Relaxed crystal structures

Ni4Cu4Zn (I4/mmm), relaxed in r2SCAN:
{"group": "I4/mmm", "cell": {"a": 7.465, "c": 3.578}, "sites": [["Ni", "8i", 0.339, 0, 0], ["Cu", "8h", 0.3313, 0.3313, 0], ["Zn", "2a", 0, 0, 0]]}

YNi4In6 (I-42m), relaxed in r2SCAN:
{"group": "I-42m", "cell": {"a": 6.633, "c": 9.51}, "sites": [["Y", "2a", 0, 0, 0], ["Ni", "8i", 0.165, 0.165, 0.4313], ["In", "4c", 0, 0.5, 0], ["In", "8i", 0.1798, 0.1798, 0.7107]]}

YNi4In6 (P-6m2), relaxed in r2SCAN:
{"group": "P-6m2", "cell": {"a": 7.419, "c": 4.233}, "sites": [["Y", "1a", 0, 0, 0], ["In", "3j", 0.533, 0.467, 0], ["In", "3k", 0.1912, 0.8088, 0.5], ["Ni", "1c", "1/3", "2/3", 0], ["Ni", "3k", 0.784, 0.216, 0.5]]}

YPd4In6 (P-6m2), no spin, relaxed in r2SCAN:
{"group": "P-6m2", "cell": {"a": 7.837, "c": 4.242}, "sites": [["Y", "1a", 0, 0, 0], ["In", "3j", 0.534, 0.466, 0], ["In", "3k", 0.1932, 0.8068, 0.5], ["Pd", "1c", "1/3", "2/3", 0], ["Pd", "3k", 0.7975, 0.2025, 0.5]]}

BaNi3As2 (C2/m), relaxed in r2SCAN:
{"group": "C2/m", "cell": {"a": 15.2, "b": 3.903, "c": 7.894, "beta": 112.94}, "sites": [["Ba", "4i", 0.1425, 0, 0.0573], ["Ni", "4i", 0.0459, 0, 0.404], ["Ni", "4i", 0.3109, 0, 0.5438], ["Ni", "4i", 0.4135, 0, 0.3678], ["As", "4i", 0.1888, 0, 0.657], ["As", "4i", 0.4714, 0, 0.7563]]}

TaNi5Zn2 (I4/mmm), relaxed in r2SCAN:
{"group": "I4/mmm", "cell": {"a": 3.665, "c": 14.041}, "sites": [["Ta", "2a", 0, 0, 0], ["Ni", "2b", 0, 0, 0.5], ["Ni", "8g", 0, 0.5, 0.1259], ["Zn", "4e", 0, 0, 0.253]]}

Hf2Ni3Si4 (Cmce), relaxed in r2SCAN:
{"group": "Cmce", "cell": {"a": 5.146, "b": 13.578, "c": 6.822}, "sites": [["Hf", "8f", 0, 0.1038, 0.4015], ["Ni", "4a", 0, 0, 0], ["Ni", "8e", 0.25, 0.2707, 0.25], ["Si", "8e", 0.25, 0.438, 0.25], ["Si", "8f", 0, 0.1814, 0.0218]]}

Ni4Cu4Zn (I4/mmm), relaxed in r2SCAN:
{"group": "I4/mmm", "cell": {"a": 7.523, "c": 3.517}, "sites": [["Cu", "8i", 0.333, 0, 0], ["Ni", "8h", 0.3321, 0.3321, 0], ["Zn", "2a", 0, 0, 0]]}
